Relaxed structures from a DFT study of interstitial N inside the layer in free-standing monolayer 1T-SnSe2

They can include metastable forms and reference structures, such as a clean host or a free molecule. Learned potentials proposed many of the starting structures, and made any amorphous part.

A slab (NSe72Sn36, net moment 1 μB), relaxed in r2SCAN+rVV10:
109
Lattice="22.8928 0 0 -11.4464 19.8258 0 0 0 19" pbc="T T F"
Se 20.985 1.161 7.347
Se 7.582 17.594 7.346
Se 17.134 1.123 7.427
Se 11.507 17.587 7.382
Se 1.917 1.096 7.49
Se 13.337 1.105 7.548
Se 0.012 4.43 7.522
Se 19.071 4.435 7.514
Se 5.71 14.298 7.52
Se 9.55 14.315 7.491
Se 13.378 14.296 7.547
Se -7.6 17.615 7.545
Se 3.789 17.615 7.509
Se 5.726 1.098 7.573
Se 9.533 1.099 7.589
Se 3.815 4.405 7.572
Se 7.63 4.408 7.587
Se 11.438 4.412 7.58
Se 15.252 4.42 7.551
Se -1.905 7.721 7.588
Se 1.911 7.715 7.594
Se 5.721 7.711 7.594
Se 9.537 7.711 7.588
Se 13.355 7.717 7.592
Se 17.167 7.72 7.593
Se -3.811 11.014 7.615
Se 0.001 11.013 7.611
Se 3.813 11.008 7.593
Se 7.632 11.016 7.571
Se 11.452 11.015 7.574
Se 15.272 11.01 7.602
Se -5.706 14.309 7.598
Se -1.905 14.315 7.612
Se 1.899 14.31 7.583
Se -3.808 17.618 7.598
Se -0.01 17.621 7.587
Sn 7.674 19.801 8.835
Sn 9.548 16.605 8.945
Sn 11.381 19.777 8.946
Sn -1.905 3.301 9.04
Sn 5.726 16.522 9.038
Sn 15.286 0.003 9.071
Sn 1.885 3.267 9.107
Sn 5.714 3.298 9.15
Sn 13.357 3.303 9.133
Sn 17.18 3.282 9.074
Sn 19.078 6.602 9.148
Sn 3.822 13.223 9.147
Sn 11.438 13.247 9.117
Sn 7.653 13.256 9.106
Sn -9.535 16.52 9.078
Sn 1.913 16.524 9.141
Sn -7.66 19.819 9.116
Sn 7.622 -0.001 9.166
Sn 11.453 0.002 9.155
Sn 9.536 3.303 9.162
Sn -0.001 6.601 9.151
Sn 3.811 6.597 9.165
Sn 7.629 6.61 9.166
Sn 11.446 6.612 9.164
Sn 15.265 6.602 9.16
Sn -5.722 9.911 9.187
Sn -1.905 9.909 9.188
Sn 1.912 9.911 9.182
Sn 5.731 9.923 9.164
Sn 9.54 9.925 9.15
Sn 13.351 9.922 9.169
Sn -7.627 13.219 9.167
Sn -3.812 13.215 9.192
Sn 0.005 13.217 9.185
Sn -5.722 16.518 9.165
Sn -1.905 16.522 9.182
N 9.602 18.692 9.868
Se -0.071 2.104 10.613
Se 19.132 2.073 10.566
Se 7.681 15.534 10.612
Se 11.406 15.51 10.631
Se -9.635 18.716 10.631
Se 5.863 18.742 10.564
Se 3.787 2.184 10.702
Se 7.622 2.203 10.737
Se 11.46 2.203 10.727
Se 15.291 2.186 10.67
Se -1.911 5.457 10.693
Se 1.886 5.46 10.716
Se 5.717 5.497 10.737
Se 9.539 5.507 10.74
Se 13.36 5.495 10.729
Se 17.186 5.453 10.705
Se 3.823 8.808 10.747
Se 7.636 8.823 10.737
Se 11.441 8.82 10.739
Se 15.259 8.803 10.75
Se 1.927 12.124 10.749
Se 13.331 12.147 10.727
Se 5.752 12.16 10.714
Se 9.541 12.152 10.702
Se -7.655 15.435 10.716
Se 0.02 15.432 10.747
Se 3.856 15.449 10.688
Se -5.761 18.729 10.725
Se -1.901 18.731 10.746
Se 1.963 18.736 10.7
Se -3.814 8.79 10.753
Se 0.004 8.793 10.752
Se -5.728 12.116 10.761
Se -1.9 12.113 10.767
Se -3.817 15.426 10.758
Se 9.444 18.78 11.654

A slab (NSe72Sn36, net moment 1 μB), relaxed in HSE06:
109
Lattice="22.9362 0 0 -11.4681 19.8634 0 0 0 19" pbc="T T F"
Se 21.025 1.15 7.349
Se 7.606 17.633 7.35
Se 17.17 1.124 7.412
Se 11.524 17.623 7.385
Se 1.905 1.089 7.486
Se 5.729 1.097 7.541
Se 9.55 1.1 7.547
Se 13.367 1.105 7.515
Se 0.009 4.428 7.501
Se 3.815 4.408 7.54
Se 7.64 4.415 7.544
Se 11.461 4.42 7.536
Se 15.284 4.427 7.516
Se 19.109 4.435 7.491
Se -1.908 7.731 7.549
Se 9.554 7.732 7.547
Se 7.648 11.047 7.544
Se 11.471 11.044 7.546
Se 1.908 14.34 7.548
Se 5.727 14.332 7.503
Se 13.398 14.329 7.528
Se 9.568 14.359 7.49
Se -7.622 17.648 7.525
Se 3.804 17.65 7.49
Se -0.006 17.654 7.549
Se 1.914 7.726 7.555
Se 5.73 7.728 7.553
Se 13.38 7.734 7.551
Se 17.201 7.732 7.552
Se -3.819 11.034 7.57
Se 0.003 11.034 7.567
Se 3.823 11.033 7.556
Se 15.298 11.034 7.564
Se -5.722 14.338 7.561
Se -1.908 14.343 7.568
Se -3.818 17.651 7.56
Sn 7.686 19.84 8.822
Sn 15.314 0.004 9.035
Sn 17.211 3.289 9.036
Sn 21.026 3.304 9.013
Sn 5.739 16.556 9.014
Sn 9.572 16.651 8.952
Sn 11.394 19.802 8.951
Sn 7.636 0 9.113
Sn 11.474 0.003 9.101
Sn 1.886 3.269 9.074
Sn 5.723 3.304 9.099
Sn 9.553 3.311 9.101
Sn 13.381 3.31 9.079
Sn -0.002 6.612 9.104
Sn 3.818 6.609 9.111
Sn 7.642 6.624 9.106
Sn 11.467 6.626 9.103
Sn 15.292 6.616 9.104
Sn 19.114 6.615 9.099
Sn -5.733 9.929 9.128
Sn -1.908 9.927 9.128
Sn 1.915 9.93 9.126
Sn 5.743 9.943 9.112
Sn 9.558 9.946 9.103
Sn 13.376 9.941 9.118
Sn -7.642 13.243 9.121
Sn -3.819 13.24 9.133
Sn 0.006 13.242 9.127
Sn 3.83 13.249 9.104
Sn 7.669 13.286 9.077
Sn 11.46 13.274 9.086
Sn -5.732 16.55 9.118
Sn -9.552 16.551 9.056
Sn -1.908 16.554 9.125
Sn 1.917 16.556 9.097
Sn -7.676 19.855 9.082
N 9.634 18.721 9.865
Se 19.162 2.086 10.527
Se 5.864 18.781 10.526
Se -0.072 2.113 10.578
Se 3.799 2.19 10.649
Se 15.314 2.194 10.614
Se -1.916 5.476 10.636
Se 17.216 5.47 10.642
Se 3.856 15.476 10.637
Se 11.437 15.531 10.6
Se 7.692 15.563 10.579
Se -9.64 18.748 10.598
Se 1.96 18.772 10.64
Se 7.638 2.209 10.667
Se 11.478 2.21 10.656
Se 1.89 5.476 10.655
Se 5.729 5.51 10.668
Se 9.556 5.518 10.666
Se 13.382 5.508 10.658
Se -3.821 8.81 10.681
Se 0.003 8.813 10.681
Se 3.829 8.825 10.677
Se 7.649 8.837 10.67
Se 11.463 8.834 10.671
Se 15.289 8.819 10.679
Se -5.735 12.136 10.691
Se -1.905 12.136 10.692
Se 1.926 12.145 10.681
Se 5.76 12.179 10.657
Se 9.559 12.17 10.653
Se 13.362 12.163 10.67
Se -7.659 15.459 10.662
Se -3.82 15.453 10.689
Se 0.016 15.458 10.679
Se -5.763 18.764 10.666
Se -1.904 18.767 10.676
Se 9.471 18.811 11.651

A slab (NSe72Sn36, charge +2, net moment 1 μB), relaxed in HSE06:
109
Lattice="22.9362 0 0 -11.4681 19.8634 0 0 0 19" pbc="T T F"
Se 20.941 0.741 7.685
Se 11.093 17.787 7.671
Se 15.289 4.405 7.91
Se 13.375 7.719 7.904
Se 17.216 7.715 7.907
Se 11.462 11.036 7.901
Se 15.293 11.048 7.902
Se 9.536 14.364 7.944
Se 13.367 14.422 7.948
Se 9.558 1.105 8.009
Se 13.378 1.09 7.974
Se 17.203 1.076 7.955
Se 7.639 4.408 8.023
Se 11.462 4.406 7.955
Se 19.17 4.362 7.954
Se -1.884 7.7 7.991
Se 1.916 7.69 8.028
Se 5.736 7.722 8.006
Se 9.548 7.72 7.951
Se -3.807 11.042 7.953
Se 0.007 11.027 7.999
Se 3.813 11.022 8.007
Se 7.633 11.041 7.965
Se 1.907 14.343 8.021
Se 5.705 14.338 8.022
Se -5.739 14.38 7.987
Se -1.912 14.355 7.998
Se 3.8 17.637 8.026
Se 7.528 17.593 8.017
Se -3.848 17.677 8.025
Se -0.015 17.655 8.01
Se 5.741 1.115 8.083
Se 0.012 4.327 8.108
Se 3.837 4.412 8.083
Se -7.716 17.708 8.106
Se 1.932 1.114 8.302
N 10.736 19.453 8.31
Sn 13.377 3.315 9.509
Sn 17.176 3.313 9.468
Sn 11.475 6.624 9.499
Sn 15.285 6.624 9.465
Sn -3.84 6.658 9.506
Sn -5.73 9.932 9.479
Sn -1.911 9.94 9.545
Sn 9.561 9.927 9.5
Sn 13.38 9.924 9.459
Sn -7.619 13.205 9.499
Sn -3.813 13.236 9.542
Sn 7.618 13.212 9.547
Sn 11.459 13.218 9.456
Sn 7.685 0.015 9.606
Sn 11.467 0.003 9.567
Sn 5.78 3.336 9.649
Sn 9.577 3.322 9.565
Sn 3.856 6.646 9.607
Sn 7.666 6.632 9.562
Sn 0.014 6.653 9.601
Sn 1.912 9.933 9.577
Sn 5.738 9.929 9.561
Sn -0.006 13.238 9.571
Sn 3.802 13.219 9.586
Sn -5.696 16.547 9.597
Sn 1.881 16.545 9.589
Sn 5.661 16.511 9.626
Sn 9.449 16.502 9.558
Sn -1.909 16.551 9.577
Sn 7.543 19.796 9.567
Sn 3.781 19.854 9.557
Sn 3.919 0.049 9.712
Sn 2.003 3.367 9.712
Sn -1.938 3.463 9.666
Sn -9.429 16.448 9.669
Sn 0.163 0.092 10.159
Se 19.139 2.187 11.044
Se 17.212 5.509 11.035
Se 11.489 8.846 11.049
Se 15.294 8.832 11.027
Se 13.377 12.152 11.027
Se 11.464 15.482 11.034
Se 11.497 2.219 11.113
Se 15.313 2.22 11.075
Se 9.591 5.538 11.108
Se 13.403 5.528 11.054
Se -3.842 8.834 11.078
Se -0.009 8.844 11.143
Se 3.827 8.841 11.149
Se 7.672 8.849 11.106
Se -5.738 12.117 11.075
Se -1.923 12.131 11.121
Se 1.898 12.131 11.148
Se 5.736 12.128 11.136
Se 9.582 12.152 11.064
Se -3.813 15.431 11.141
Se -0.014 15.44 11.149
Se 1.901 18.764 11.142
Se 7.688 2.215 11.175
Se 5.764 5.55 11.174
Se -1.941 5.59 11.178
Se 1.911 5.559 11.207
Se -7.592 15.382 11.176
Se 3.792 15.429 11.177
Se 7.64 15.411 11.155
Se -5.698 18.735 11.205
Se 9.477 18.712 11.15
Se -1.9 18.754 11.151
Se 5.697 18.77 11.163
Se 3.878 2.237 11.29
Se -0.081 2.332 11.329
Se -9.487 18.624 11.328

A slab (NSe72Sn36, charge +1, net moment 2 μB), relaxed in HSE06:
109
Lattice="22.9362 0 0 -11.4681 19.8634 0 0 0 19" pbc="T T F"
Se 11.446 17.67 7.361
Se 5.707 1.092 8.392
Se 9.547 1.1 8.36
Se 13.386 1.099 8.361
Se 17.225 1.09 8.393
Se -0.002 4.386 8.422
Se 3.796 4.385 8.395
Se 7.634 4.412 8.362
Se 11.466 4.415 8.352
Se 15.298 4.411 8.361
Se 19.136 4.384 8.394
Se -1.908 7.717 8.385
Se 1.904 7.717 8.386
Se 5.728 7.728 8.372
Se 9.553 7.736 8.362
Se 13.378 7.735 8.36
Se 17.204 7.727 8.369
Se -3.829 11.044 8.382
Se -0.001 11.036 8.381
Se 3.826 11.045 8.386
Se 7.658 11.073 8.394
Se 11.465 11.064 8.392
Se 15.273 11.072 8.39
Se -1.922 14.347 8.381
Se 1.92 14.347 8.384
Se -5.762 14.362 8.416
Se 5.757 14.362 8.421
Se -3.863 17.653 8.389
Se -0.001 17.653 8.368
Se 3.86 17.653 8.393
Se 1.847 1.019 8.482
Se 21.084 1.019 8.483
Se 9.598 14.444 8.482
Se 13.331 14.444 8.479
Se -7.755 17.649 8.48
Se 7.749 17.648 8.482
N 11.458 17.662 9.077
Sn 7.648 0.004 9.937
Sn 11.466 0.002 9.922
Sn 15.284 0.003 9.94
Sn 5.736 3.315 9.94
Sn 9.556 3.313 9.917
Sn 13.376 3.313 9.917
Sn 17.196 3.315 9.94
Sn -3.823 6.624 9.941
Sn 3.819 6.624 9.944
Sn 7.644 6.622 9.924
Sn 11.466 6.621 9.917
Sn 15.288 6.622 9.922
Sn -5.734 9.934 9.939
Sn -1.913 9.933 9.945
Sn 1.909 9.933 9.947
Sn 5.73 9.934 9.943
Sn 9.554 9.927 9.94
Sn 13.378 9.927 9.937
Sn -0.002 13.243 9.945
Sn -1.913 16.552 9.938
Sn 1.909 16.552 9.941
Sn 3.837 0.011 9.998
Sn 19.096 0.01 10
Sn -1.91 3.319 9.995
Sn 1.906 3.318 9.995
Sn -0.002 6.628 9.963
Sn -7.641 13.243 9.989
Sn -3.82 13.241 9.957
Sn 3.816 13.241 9.962
Sn 7.636 13.244 9.994
Sn 11.466 13.225 9.997
Sn -5.732 16.548 9.988
Sn 5.728 16.548 9.994
Sn -0.003 0.017 10.16
Sn -9.543 16.544 10.157
Sn 9.542 16.547 10.159
Se 3.824 2.213 11.537
Se 7.645 2.209 11.494
Se 11.466 2.208 11.481
Se 15.286 2.21 11.495
Se 19.108 2.214 11.537
Se -1.918 5.531 11.528
Se 1.913 5.53 11.529
Se 5.734 5.52 11.496
Se 9.556 5.518 11.482
Se 13.377 5.519 11.481
Se 17.198 5.521 11.495
Se -3.827 8.83 11.503
Se -0.003 8.835 11.514
Se 3.822 8.829 11.506
Se 7.643 8.828 11.496
Se 11.467 8.827 11.494
Se 15.289 8.828 11.493
Se -5.729 12.131 11.523
Se -1.91 12.138 11.511
Se 1.904 12.138 11.513
Se 5.725 12.131 11.528
Se 9.552 12.135 11.537
Se 13.382 12.135 11.534
Se -3.813 15.449 11.523
Se 3.808 15.449 11.527
Se -0.003 15.452 11.502
Se -5.73 18.76 11.534
Se -1.912 18.761 11.492
Se 1.907 18.761 11.494
Se 5.725 18.761 11.537
Se -0.003 2.248 11.61
Se -7.611 15.43 11.606
Se 7.609 15.431 11.609
Se 11.467 15.443 11.636
Se -9.552 18.763 11.636
Se 9.547 18.765 11.639

A slab (NSe72Sn36, charge +1), relaxed in HSE06:
109
Lattice="22.9362 0 0 -11.4681 19.8634 0 0 0 19" pbc="T T F"
Se 20.961 0.702 7.702
Se 11.125 17.708 7.739
Se 17.213 7.716 7.839
Se 15.286 11.044 7.842
Se 13.359 1.088 7.919
Se 17.167 1.087 7.856
Se 11.454 4.404 7.933
Se 15.28 4.406 7.851
Se 19.171 4.364 7.867
Se -1.877 7.7 7.927
Se 9.542 7.71 7.947
Se 13.366 7.713 7.866
Se -3.809 11.039 7.888
Se 11.453 11.016 7.873
Se 9.52 14.295 7.892
Se -5.742 14.379 7.91
Se -1.916 14.351 7.941
Se 13.349 14.4 7.863
Se 7.498 17.538 7.917
Se 3.769 17.621 7.942
Se 9.556 1.108 7.986
Se 7.638 4.409 8.029
Se 1.927 7.682 8.006
Se 5.74 7.716 8.01
Se 0.009 11.019 7.952
Se 3.81 10.997 7.984
Se 7.623 11.009 7.951
Se 1.897 14.327 7.967
Se 5.686 14.291 7.962
Se -7.702 17.734 8.032
Se -3.851 17.684 7.981
Se -0.031 17.652 7.959
Se 5.763 1.128 8.071
Se 0.037 4.328 8.059
Se 3.858 4.431 8.087
N 10.93 19.496 8.191
Se 2.005 1.172 8.265
Sn 17.186 3.295 9.389
Sn 15.29 6.617 9.406
Sn 19.099 6.639 9.425
Sn -5.736 9.932 9.411
Sn 13.38 9.922 9.415
Sn 11.449 13.217 9.418
Sn 15.294 13.224 9.421
Sn 7.592 19.786 9.412
Sn 13.385 3.306 9.463
Sn 0.009 6.632 9.549
Sn 11.479 6.619 9.48
Sn -1.917 9.932 9.482
Sn 1.906 9.923 9.545
Sn 9.56 9.922 9.491
Sn -3.827 13.238 9.472
Sn -0.013 13.233 9.517
Sn 3.801 13.211 9.539
Sn 7.623 13.208 9.502
Sn -9.511 16.492 9.526
Sn -1.921 16.547 9.523
Sn 1.88 16.542 9.521
Sn 5.669 16.505 9.519
Sn 9.466 16.505 9.462
Sn -5.728 16.551 9.523
Sn 3.8 19.849 9.465
Sn 0.004 19.861 9.523
Sn 7.683 0.013 9.581
Sn 9.581 3.316 9.554
Sn -1.932 3.416 9.569
Sn 3.86 6.64 9.607
Sn 7.668 6.627 9.57
Sn 5.738 9.923 9.554
Sn 3.912 0.06 9.68
Sn 5.781 3.332 9.66
Sn 2.016 3.357 9.704
Sn 0.127 0.07 10.109
Se 15.316 2.21 11.006
Se 19.122 2.194 10.952
Se 13.416 5.52 11.012
Se 17.212 5.502 10.958
Se -3.848 8.823 11.003
Se 11.5 8.837 11.025
Se 15.301 8.824 10.968
Se -5.752 12.123 10.998
Se 9.576 12.138 11.04
Se 13.382 12.141 10.97
Se 11.474 15.438 10.979
Se 5.722 18.777 11.037
Se 11.51 2.21 11.079
Se 9.604 5.531 11.1
Se -1.947 5.564 11.091
Se -0.023 8.834 11.092
Se 3.817 8.84 11.137
Se 7.675 8.843 11.106
Se -1.936 12.127 11.055
Se 1.889 12.131 11.102
Se 5.731 12.129 11.104
Se -7.639 15.406 11.059
Se -3.833 15.428 11.071
Se -0.017 15.436 11.088
Se 3.799 15.437 11.1
Se 7.641 15.414 11.071
Se -1.896 18.744 11.109
Se 9.455 18.696 11.091
Se 1.915 18.759 11.073
Se 7.703 2.207 11.168
Se 1.9 5.555 11.186
Se 5.772 5.55 11.183
Se -5.705 18.725 11.16
Se 3.9 2.239 11.298
Se -0.083 2.32 11.274
Se -9.494 18.621 11.256

A slab (NSe72Sn36, net moment 1 μB), relaxed in HSE06:
109
Lattice="22.9362 0 0 -11.4681 19.8634 0 0 0 19" pbc="T T F"
Se 11.99 17.373 7.547
Se 5.715 1.075 8.141
Se 3.789 4.38 8.135
Se 7.629 4.409 8.14
Se 5.723 7.731 8.136
Se 9.552 7.739 8.139
Se 7.659 11.083 8.133
Se 11.484 11.062 8.139
Se 1.804 0.994 8.169
Se 9.541 1.097 8.178
Se 13.351 1.117 8.213
Se 17.151 1.133 8.246
Se 20.913 1.145 8.238
Se -0.05 4.398 8.182
Se 11.453 4.421 8.175
Se 15.264 4.431 8.212
Se 19.078 4.428 8.222
Se -1.918 7.713 8.202
Se 1.897 7.719 8.161
Se 13.377 7.739 8.177
Se 17.203 7.717 8.205
Se -3.8 11.016 8.214
Se 0.008 11.032 8.195
Se 15.336 11.004 8.187
Se 3.822 11.052 8.161
Se -5.67 14.308 8.218
Se -1.883 14.336 8.214
Se 13.503 14.283 8.172
Se 1.92 14.358 8.202
Se 5.727 14.398 8.182
Se 9.604 14.493 8.169
Se -7.536 17.579 8.172
Se -3.776 17.633 8.189
Se 0.007 17.659 8.207
Se 3.795 17.68 8.222
Se 7.562 17.734 8.239
N 10.885 17.998 8.756
Sn 1.869 3.258 9.692
Sn 5.707 3.297 9.69
Sn 9.53 3.319 9.723
Sn -0.001 6.604 9.743
Sn 3.808 6.607 9.699
Sn 7.63 6.629 9.692
Sn 11.447 6.638 9.722
Sn 1.924 9.925 9.734
Sn 13.379 9.944 9.732
Sn 5.74 9.952 9.698
Sn 9.555 9.959 9.688
Sn 3.839 13.253 9.743
Sn 7.673 13.306 9.691
Sn 11.481 13.273 9.685
Sn -7.671 19.836 9.686
Sn -3.836 19.857 9.734
Sn 11.444 0.01 9.767
Sn 15.246 0.024 9.799
Sn 19.037 0.046 9.842
Sn 13.346 3.329 9.768
Sn 17.159 3.338 9.799
Sn 20.979 3.32 9.787
Sn 15.27 6.636 9.765
Sn 19.102 6.616 9.778
Sn -5.716 9.903 9.771
Sn -1.892 9.913 9.766
Sn -7.582 13.175 9.771
Sn -3.78 13.218 9.779
Sn 0.026 13.236 9.766
Sn -9.354 16.432 9.781
Sn -5.647 16.529 9.771
Sn -1.878 16.551 9.772
Sn 1.912 16.565 9.778
Sn 5.707 16.589 9.787
Sn 9.499 16.686 9.806
Sn 11.319 19.855 9.807
Se 3.796 2.174 11.248
Se 7.644 8.846 11.25
Se 9.572 12.176 11.247
Se 11.536 15.504 11.202
Se -9.577 18.672 11.199
Se -0.015 2.199 11.327
Se 7.61 2.214 11.274
Se 11.422 2.228 11.315
Se -1.911 5.52 11.335
Se 1.914 5.482 11.267
Se 5.717 5.51 11.251
Se 9.523 5.536 11.273
Se 13.338 5.546 11.313
Se 17.168 5.547 11.347
Se -3.81 8.816 11.339
Se 0.022 8.812 11.31
Se 3.839 8.82 11.268
Se 15.273 8.84 11.321
Se 11.444 8.853 11.272
Se -5.7 12.104 11.347
Se -1.88 12.121 11.338
Se 1.938 12.129 11.31
Se 13.366 12.145 11.29
Se 5.768 12.155 11.266
Se -3.777 15.436 11.347
Se 0.018 15.445 11.339
Se 3.824 15.449 11.334
Se 7.65 15.467 11.325
Se -5.75 18.766 11.29
Se -1.932 18.769 11.322
Se 1.869 18.774 11.347
Se 15.235 2.239 11.354
Se 19.057 2.261 11.379
Se -7.552 15.394 11.367
Se 5.66 18.783 11.379
Se 9.429 18.835 11.453

A slab (NSe72Sn36, net moment 1 μB), relaxed in HSE06:
109
Lattice="22.9362 0 0 -11.4681 19.8634 0 0 0 19" pbc="T T F"
Se 20.921 0.739 7.731
Se 11.097 17.75 7.729
Se 19.134 4.374 7.847
Se 17.212 7.705 7.832
Se 15.28 11.052 7.83
Se 13.355 14.382 7.841
Se 13.363 1.083 7.95
Se 17.159 1.078 7.896
Se 11.453 4.412 7.947
Se 15.283 4.407 7.87
Se -1.883 7.703 7.897
Se 9.548 7.711 7.946
Se 13.366 7.715 7.869
Se -3.798 11.048 7.869
Se 0.005 11.035 7.935
Se 7.619 11.029 7.949
Se 11.458 11.03 7.867
Se -1.908 14.348 7.934
Se 9.512 14.32 7.894
Se -5.738 14.381 7.893
Se 9.565 1.112 7.994
Se 0.07 4.352 8.006
Se 7.656 4.419 8.021
Se 1.931 7.687 7.978
Se 5.745 7.727 7.995
Se 3.822 11.017 7.976
Se 1.9 14.339 7.978
Se 5.688 14.306 7.98
Se 3.767 17.636 7.981
Se 7.499 17.571 7.958
Se -7.664 17.748 8.002
Se -3.844 17.692 7.975
Se -0.015 17.664 7.975
Se 5.777 1.124 8.056
Se 3.861 4.441 8.057
Se 2.02 1.167 8.229
N 10.915 19.545 8.179
Sn 17.187 3.3 9.413
Sn 15.292 6.622 9.413
Sn 19.105 6.631 9.408
Sn -5.732 9.932 9.398
Sn 13.381 9.931 9.41
Sn 11.451 13.233 9.409
Sn 15.295 13.229 9.403
Sn 11.47 0.002 9.545
Sn 13.384 3.313 9.49
Sn -1.932 3.376 9.501
Sn 0.006 6.624 9.51
Sn 11.48 6.627 9.487
Sn -1.916 9.929 9.46
Sn 1.903 9.923 9.526
Sn 5.737 9.931 9.545
Sn 9.561 9.933 9.488
Sn -3.827 13.239 9.457
Sn -0.015 13.233 9.512
Sn 3.8 13.217 9.547
Sn 7.626 13.221 9.508
Sn -9.511 16.502 9.496
Sn -1.923 16.549 9.524
Sn 1.879 16.545 9.547
Sn 9.47 16.524 9.477
Sn -5.728 16.556 9.505
Sn 7.579 19.802 9.478
Sn 3.796 19.856 9.51
Sn 7.683 0.017 9.578
Sn 5.778 3.335 9.642
Sn 9.579 3.322 9.561
Sn 3.856 6.644 9.58
Sn 7.667 6.634 9.561
Sn 5.668 16.514 9.56
Sn 3.917 0.061 9.658
Sn 2.012 3.361 9.661
Sn 0.147 0.084 10.092
Se 15.317 2.218 11.039
Se 19.102 2.202 10.982
Se -1.945 5.547 11.041
Se 13.411 5.543 11.026
Se 17.216 5.517 10.964
Se -3.837 8.814 10.986
Se 11.506 8.843 11.024
Se 15.293 8.83 10.966
Se -5.754 12.134 10.983
Se -1.938 12.123 11.041
Se 9.581 12.155 11.036
Se 13.386 12.151 10.96
Se -7.637 15.405 11.036
Se 11.459 15.44 10.978
Se 11.494 2.214 11.099
Se 9.599 5.541 11.102
Se -0.036 8.82 11.065
Se 3.822 8.836 11.119
Se 7.666 8.846 11.099
Se 1.883 12.131 11.097
Se 5.733 12.132 11.105
Se -3.848 15.422 11.062
Se -0.021 15.428 11.096
Se 3.781 15.425 11.127
Se 7.652 15.414 11.091
Se -5.7 18.728 11.147
Se 9.479 18.713 11.105
Se -1.905 18.754 11.117
Se 1.905 18.761 11.105
Se 5.708 18.782 11.091
Se 7.702 2.209 11.164
Se -0.065 2.329 11.246
Se 1.902 5.561 11.151
Se 5.765 5.564 11.165
Se -9.483 18.64 11.244
Se 3.885 2.241 11.271

A slab (NSe72Sn36, charge -1), relaxed in HSE06:
109
Lattice="22.9362 0 0 -11.4681 19.8634 0 0 0 19" pbc="T T F"
Se 11.976 17.363 7.565
Se 5.735 1.092 8.03
Se 3.787 4.385 8.048
Se 11.479 11.041 8.03
Se 7.653 11.081 8.049
Se 13.521 14.161 7.954
Se -7.414 17.627 7.954
Se 1.785 0.996 8.067
Se 9.56 1.1 8.098
Se -0.054 4.4 8.117
Se 7.638 4.413 8.06
Se 11.462 4.418 8.109
Se -1.912 7.704 8.142
Se 1.899 7.718 8.093
Se 5.724 7.73 8.061
Se 9.554 7.731 8.06
Se 13.384 7.724 8.098
Se 17.218 7.698 8.138
Se -3.781 10.997 8.12
Se 0.019 11.024 8.124
Se 15.365 10.956 8.07
Se 3.822 11.05 8.094
Se -5.641 14.292 8.057
Se -1.857 14.329 8.121
Se 1.929 14.357 8.142
Se 5.72 14.4 8.118
Se 9.587 14.509 8.068
Se -3.717 17.632 8.07
Se 0.031 17.656 8.138
Se 13.36 1.115 8.161
Se 17.15 1.133 8.209
Se 20.897 1.16 8.199
Se 15.272 4.425 8.161
Se 19.078 4.43 8.177
Se 3.792 17.679 8.177
Se 7.532 17.739 8.2
N 10.747 18.072 8.648
Sn 11.506 13.3 9.535
Sn -9.412 16.469 9.461
Sn -7.676 19.802 9.534
Sn 1.868 3.226 9.601
Sn 5.706 3.284 9.596
Sn 9.531 3.316 9.648
Sn 3.811 6.595 9.621
Sn 7.634 6.628 9.612
Sn 11.451 6.641 9.648
Sn 5.751 9.955 9.621
Sn 9.566 9.969 9.596
Sn 13.384 9.951 9.626
Sn -7.591 13.183 9.593
Sn 7.698 13.322 9.601
Sn -5.655 16.535 9.593
Sn -3.837 19.85 9.627
Sn 11.447 0.006 9.701
Sn 13.35 3.328 9.712
Sn 20.981 3.303 9.74
Sn 0.007 6.589 9.678
Sn 15.276 6.637 9.701
Sn 19.105 6.609 9.722
Sn -5.715 9.901 9.681
Sn -1.887 9.909 9.691
Sn 1.933 9.919 9.666
Sn -3.782 13.219 9.656
Sn 0.032 13.232 9.691
Sn 3.853 13.253 9.679
Sn -1.875 16.552 9.681
Sn 1.918 16.566 9.722
Sn 5.719 16.594 9.741
Sn 9.537 16.719 9.747
Sn 11.314 19.797 9.746
Sn 15.251 0.02 9.757
Sn 19.045 0.039 9.805
Sn 17.165 3.335 9.756
Se 3.808 2.146 11.133
Se 9.602 12.182 11.133
Se -7.616 15.432 11.112
Se 11.562 15.489 11.066
Se -9.545 18.659 11.065
Se -0.003 2.179 11.249
Se 7.615 2.205 11.182
Se 11.418 2.228 11.247
Se 1.924 5.466 11.188
Se 5.725 5.5 11.166
Se 9.527 5.535 11.196
Se 13.337 5.551 11.247
Se 0.027 8.808 11.24
Se 3.849 8.813 11.192
Se 7.656 8.845 11.166
Se 15.272 8.846 11.236
Se 11.455 8.856 11.182
Se -5.712 12.13 11.214
Se -1.887 12.125 11.245
Se 1.942 12.126 11.24
Se 13.385 12.149 11.154
Se 5.785 12.154 11.188
Se -3.804 15.435 11.214
Se -5.74 18.75 11.154
Se -1.936 18.768 11.236
Se 15.228 2.244 11.307
Se 19.044 2.268 11.342
Se -1.905 5.518 11.277
Se 17.164 5.554 11.294
Se -3.812 8.825 11.264
Se 0.008 15.441 11.265
Se 3.825 15.444 11.278
Se 7.668 15.466 11.25
Se 1.861 18.775 11.295
Se 5.647 18.79 11.343
Se 9.4 18.851 11.435
